Relaxed surfaces of Pt6Mg5Pb (P4/nmm)

Miller indices refer to the conventional cell with roughly a = 4.0 Å, c = 23.9 Å. A slab's termination, or an adsorbate's site, needn't be the most stable one. Unless it was free, the lattice is the bulk crystal's, which may come from another functional.

A (001) slab (10 Mg, 2 Pb and 12 Pt atoms), relaxed in RPBE:
24
Lattice="4.147 0 0 0 4.147 0 0 0 36.4236" pbc="T T F"
Pb 1.037 1.037 6.984
Pt 3.11 1.037 8.94
Pt 1.037 3.11 8.94
Mg 3.11 3.11 10.75
Mg 1.037 1.037 10.816
Pt 3.11 1.037 12.643
Pt 1.037 3.11 12.643
Mg 1.037 1.037 14.499
Mg 3.11 3.11 14.497
Pt 3.11 1.037 16.352
Pt 1.037 3.11 16.352
Mg 1.037 1.037 18.21
Mg 3.11 3.11 18.213
Pt 3.11 1.037 20.071
Pt 1.037 3.11 20.071
Mg 1.037 1.037 21.927
Mg 3.11 3.11 21.924
Pt 3.11 1.037 23.78
Pt 1.037 3.11 23.78
Mg 3.11 3.11 25.608
Mg 1.037 1.037 25.674
Pt 3.11 1.037 27.483
Pt 1.037 3.11 27.483
Pb 3.11 3.11 29.44

A (001) slab with H added as an adsorbate (1 H, 20 Mg, 4 Pb and 24 Pt atoms), relaxed in RPBE with the first 42 atoms held:
49
Lattice="4.147 4.147 0 -4.147 4.147 0 0 0 36.4236" pbc="T T F"
Pb 1.037 1.037 5.734
Pb 1.037 5.184 5.734
Pt -1.037 1.037 7.69
Pt -3.11 3.11 7.69
Pt 1.037 3.11 7.69
Pt -1.037 5.184 7.69
Mg -1.037 3.11 9.5
Mg 3.11 3.11 9.5
Mg 1.037 1.037 9.566
Mg 1.037 5.184 9.566
Pt -1.037 1.037 11.393
Pt -3.11 3.11 11.393
Pt 1.037 3.11 11.393
Pt -1.037 5.184 11.393
Mg 1.037 1.037 13.249
Mg -1.037 3.11 13.247
Mg 3.11 3.11 13.247
Mg 1.037 5.184 13.249
Pt -1.037 1.037 15.102
Pt -3.11 3.11 15.102
Pt 1.037 3.11 15.102
Pt -1.037 5.184 15.102
Mg 1.037 1.037 16.96
Mg -1.037 3.11 16.963
Mg 3.11 3.11 16.963
Mg 1.037 5.184 16.96
Pt -1.037 1.037 18.821
Pt -3.11 3.11 18.821
Pt 1.037 3.11 18.821
Pt -1.037 5.184 18.821
Mg 1.037 1.037 20.677
Mg -1.037 3.11 20.674
Mg 3.11 3.11 20.674
Mg 1.037 5.184 20.677
Pt -1.037 1.037 22.53
Pt -3.11 3.11 22.53
Pt 1.037 3.11 22.53
Pt -1.037 5.184 22.53
Mg 1.037 1.037 24.424
Mg -1.037 3.11 24.358
Mg 3.11 3.11 24.358
Mg 1.037 5.184 24.424
Pt -1.003 5.181 26.239
Pt 1.039 7.223 26.239
Pt 1.072 3.156 26.32
Pt 3.065 5.148 26.32
H 0.535 1.538 26.756
Pb -1.118 3.191 28.283
Pb -0.967 7.188 28.294

A (001) slab with H added as an adsorbate (1 H, 20 Mg, 4 Pb and 24 Pt atoms), relaxed in RPBE with the first 42 atoms held:
49
Lattice="4.147 4.147 0 -4.147 4.147 0 0 0 36.4236" pbc="T T F"
Pb 1.037 1.037 5.734
Pb 1.037 5.184 5.734
Pt -1.037 1.037 7.69
Pt -3.11 3.11 7.69
Pt 1.037 3.11 7.69
Pt -1.037 5.184 7.69
Mg -1.037 3.11 9.5
Mg 3.11 3.11 9.5
Mg 1.037 1.037 9.566
Mg 1.037 5.184 9.566
Pt -1.037 1.037 11.393
Pt -3.11 3.11 11.393
Pt 1.037 3.11 11.393
Pt -1.037 5.184 11.393
Mg 1.037 1.037 13.249
Mg -1.037 3.11 13.247
Mg 3.11 3.11 13.247
Mg 1.037 5.184 13.249
Pt -1.037 1.037 15.102
Pt -3.11 3.11 15.102
Pt 1.037 3.11 15.102
Pt -1.037 5.184 15.102
Mg 1.037 1.037 16.96
Mg -1.037 3.11 16.963
Mg 3.11 3.11 16.963
Mg 1.037 5.184 16.96
Pt -1.037 1.037 18.821
Pt -3.11 3.11 18.821
Pt 1.037 3.11 18.821
Pt -1.037 5.184 18.821
Mg 1.037 1.037 20.677
Mg -1.037 3.11 20.674
Mg 3.11 3.11 20.674
Mg 1.037 5.184 20.677
Pt -1.037 1.037 22.53
Pt -3.11 3.11 22.53
Pt 1.037 3.11 22.53
Pt -1.037 5.184 22.53
Mg 1.037 1.037 24.424
Mg -1.037 3.11 24.358
Mg 3.11 3.11 24.358
Mg 1.037 5.184 24.424
Pt 1.037 3.165 26.338
Pt -1.038 5.172 26.286
Pt 3.112 5.172 26.286
Pt 1.037 7.212 26.25
H 1.037 1.47 26.628
Pb -1.105 3.109 28.293
Pb -0.969 7.256 28.293

A (001) slab with H added as an adsorbate (1 H, 20 Mg, 4 Pb and 24 Pt atoms), relaxed in RPBE with the first 42 atoms held:
49
Lattice="4.147 4.147 0 -4.147 4.147 0 0 0 36.4236" pbc="T T F"
Pb 1.037 1.037 5.734
Pb 1.037 5.184 5.734
Pt -1.037 1.037 7.69
Pt -3.11 3.11 7.69
Pt 1.037 3.11 7.69
Pt -1.037 5.184 7.69
Mg -1.037 3.11 9.5
Mg 3.11 3.11 9.5
Mg 1.037 1.037 9.566
Mg 1.037 5.184 9.566
Pt -1.037 1.037 11.393
Pt -3.11 3.11 11.393
Pt 1.037 3.11 11.393
Pt -1.037 5.184 11.393
Mg 1.037 1.037 13.249
Mg -1.037 3.11 13.247
Mg 3.11 3.11 13.247
Mg 1.037 5.184 13.249
Pt -1.037 1.037 15.102
Pt -3.11 3.11 15.102
Pt 1.037 3.11 15.102
Pt -1.037 5.184 15.102
Mg 1.037 1.037 16.96
Mg -1.037 3.11 16.963
Mg 3.11 3.11 16.963
Mg 1.037 5.184 16.96
Pt -1.037 1.037 18.821
Pt -3.11 3.11 18.821
Pt 1.037 3.11 18.821
Pt -1.037 5.184 18.821
Mg 1.037 1.037 20.677
Mg -1.037 3.11 20.674
Mg 3.11 3.11 20.674
Mg 1.037 5.184 20.677
Pt -1.037 1.037 22.53
Pt -3.11 3.11 22.53
Pt 1.037 3.11 22.53
Pt -1.037 5.184 22.53
Mg 1.037 1.037 24.424
Mg -1.037 3.11 24.358
Mg 3.11 3.11 24.358
Mg 1.037 5.184 24.424
Pt -1.037 1.037 26.297
Pt -3.11 3.11 26.297
Pt 1.037 3.11 26.297
Pt -1.037 5.184 26.297
H 1.037 1.037 26.573
Pb -1.037 3.11 28.299
Pb 3.11 3.11 28.299
